Relaxed structures: Fm-3m Pd(111) on R-3m Bi2Se3(0001)

9 cells of Pd(111) on 4 of Bi2Se3(0001), with [01-1] along [1-210]; the film is strained by +0.3% and +0.3% in the plane and −0.1% along its normal. The learned potential PET-MAD placed the film on the substrate, for up to three pairs of terminations. DFT then relaxed up to 6 Å on each side of the interface, with the rest of the substrate held and the rest of the film rigid, and the same atoms of each slab alone.

The interface (Bi24Pd54Se36), relaxed in r2SCAN+rVV10:
114
Lattice="8.2951 0 0 -4.1476 7.1838 0 0 0 53.76" pbc="T T F"
Se 0.008 0.007 7.019
Se 4.156 0.007 7.019
Se -2.066 3.599 7.019
Se 2.082 3.599 7.019
Bi 2.08 1.204 8.557
Bi 6.228 1.204 8.557
Bi 0.006 4.795 8.557
Bi 4.154 4.795 8.557
Se 0.005 2.398 10.494
Se 4.153 2.398 10.494
Se -2.069 5.99 10.494
Se 2.079 5.99 10.494
Bi 0 0 12.413
Bi 4.148 0 12.413
Bi -2.074 3.592 12.413
Bi 2.074 3.592 12.413
Se 2.074 1.197 13.972
Se 6.221 1.197 13.972
Se 0 4.789 13.972
Se 4.148 4.789 13.972
Se 0 2.395 16.718
Se 4.148 2.395 16.718
Se -2.074 5.986 16.718
Se 2.074 5.986 16.718
Bi 0 0 18.277
Bi 4.148 0 18.277
Bi -2.074 3.592 18.277
Bi 2.074 3.592 18.277
Se 2.074 1.197 20.213
Se 6.221 1.197 20.213
Se 0 4.789 20.213
Se 4.148 4.789 20.213
Bi 0 2.395 22.148
Bi 4.148 2.395 22.148
Bi -2.074 5.986 22.148
Bi 2.074 5.986 22.148
Se 0 0 23.707
Se 4.148 0 23.707
Se -2.074 3.592 23.707
Se 2.074 3.592 23.707
Se 2.074 1.197 26.453
Se 6.221 1.197 26.453
Se 0 4.789 26.453
Se 4.148 4.789 26.453
Bi 0 2.395 28.012
Bi 4.148 2.395 28.012
Bi -2.074 5.986 28.012
Bi 2.074 5.986 28.012
Se 6.214 3.595 29.887
Se 0.024 0.019 29.976
Se 4.109 0.021 29.984
Se 2.068 3.561 29.973
Bi 6.196 1.187 31.702
Bi -0.009 4.811 31.705
Bi 4.101 4.814 31.678
Bi 2.043 1.224 32.948
Se 2.056 5.994 33.271
Se -0.357 2.595 33.645
Se 4.439 2.586 33.59
Se -2.098 5.656 33.579
Pd 6.209 3.588 35.515
Pd 2.065 1.192 35.625
Pd 4.814 1.175 35.624
Pd 7.606 1.16 35.644
Pd 0.716 3.593 35.645
Pd 3.42 3.599 35.637
Pd -0.695 6.001 35.623
Pd 4.806 5.997 35.634
Pd 2.06 5.984 35.653
Pd 0.685 1.986 37.908
Pd 3.446 1.991 37.901
Pd 6.211 2.004 37.879
Pd -0.716 4.374 37.878
Pd 2.055 4.381 37.878
Pd 4.838 4.377 37.88
Pd -2.086 6.776 37.9
Pd 0.669 6.783 37.865
Pd 3.444 6.785 37.877
Pd 0.669 0.391 40.12
Pd 3.439 0.394 40.118
Pd 6.2 0.391 40.103
Pd -0.711 2.79 40.123
Pd 2.057 2.795 40.12
Pd 4.825 2.793 40.122
Pd -2.092 5.179 40.121
Pd 0.675 5.189 40.103
Pd 3.439 5.184 40.101
Pd 2.014 1.217 42.343
Pd 4.779 1.217 42.343
Pd 7.544 1.217 42.343
Pd 0.632 3.612 42.343
Pd 3.397 3.612 42.343
Pd 6.162 3.612 42.343
Pd -0.751 6.006 42.343
Pd 2.014 6.006 42.343
Pd 4.779 6.006 42.343
Pd 0.635 2.014 44.563
Pd 3.4 2.014 44.563
Pd 6.165 2.014 44.563
Pd -0.748 4.409 44.563
Pd 2.017 4.409 44.563
Pd 4.782 4.409 44.563
Pd -2.13 6.804 44.563
Pd 0.635 6.804 44.563
Pd 3.4 6.804 44.563
Pd 0.633 0.421 46.811
Pd 3.398 0.421 46.811
Pd 6.163 0.421 46.811
Pd -0.749 2.816 46.811
Pd 2.016 2.816 46.811
Pd 4.781 2.816 46.811
Pd -2.132 5.21 46.811
Pd 0.633 5.21 46.811
Pd 3.398 5.21 46.811

The strained slab of Fm-3m Pd(111) alone (Pd54), relaxed in r2SCAN+rVV10:
54
Lattice="8.2951 0 0 -4.1476 7.1838 0 0 0 25.6" pbc="T T F"
Pd 2.069 1.188 7.226
Pd 4.833 1.188 7.225
Pd 7.6 1.187 7.225
Pd 0.688 3.582 7.225
Pd 3.453 3.581 7.225
Pd 6.218 3.582 7.225
Pd -0.696 5.977 7.225
Pd 2.071 5.977 7.225
Pd 4.835 5.977 7.225
Pd 0.684 1.983 9.473
Pd 3.448 1.983 9.474
Pd 6.214 1.984 9.472
Pd -0.699 4.378 9.472
Pd 2.066 4.379 9.473
Pd 4.831 4.377 9.472
Pd -2.082 6.772 9.474
Pd 0.684 6.773 9.473
Pd 3.449 6.773 9.474
Pd 0.683 0.387 11.69
Pd 3.447 0.387 11.691
Pd 6.212 0.388 11.689
Pd -0.7 2.781 11.689
Pd 2.065 2.782 11.69
Pd 4.83 2.781 11.689
Pd -2.083 5.175 11.689
Pd 0.682 5.176 11.689
Pd 3.448 5.176 11.689
Pd 2.066 1.186 13.908
Pd 4.831 1.186 13.908
Pd 7.596 1.186 13.908
Pd 0.684 3.58 13.908
Pd 3.449 3.58 13.908
Pd 6.214 3.58 13.908
Pd -0.699 5.975 13.908
Pd 2.066 5.975 13.908
Pd 4.831 5.975 13.908
Pd 0.687 1.983 16.128
Pd 3.452 1.983 16.128
Pd 6.217 1.983 16.128
Pd -0.696 4.378 16.128
Pd 2.069 4.378 16.128
Pd 4.834 4.378 16.128
Pd -2.078 6.772 16.128
Pd 0.687 6.772 16.128
Pd 3.452 6.772 16.128
Pd 0.685 0.39 18.375
Pd 3.45 0.39 18.375
Pd 6.215 0.39 18.375
Pd -0.697 2.784 18.375
Pd 2.068 2.784 18.375
Pd 4.833 2.784 18.375
Pd -2.08 5.179 18.375
Pd 0.685 5.179 18.375
Pd 3.45 5.179 18.375
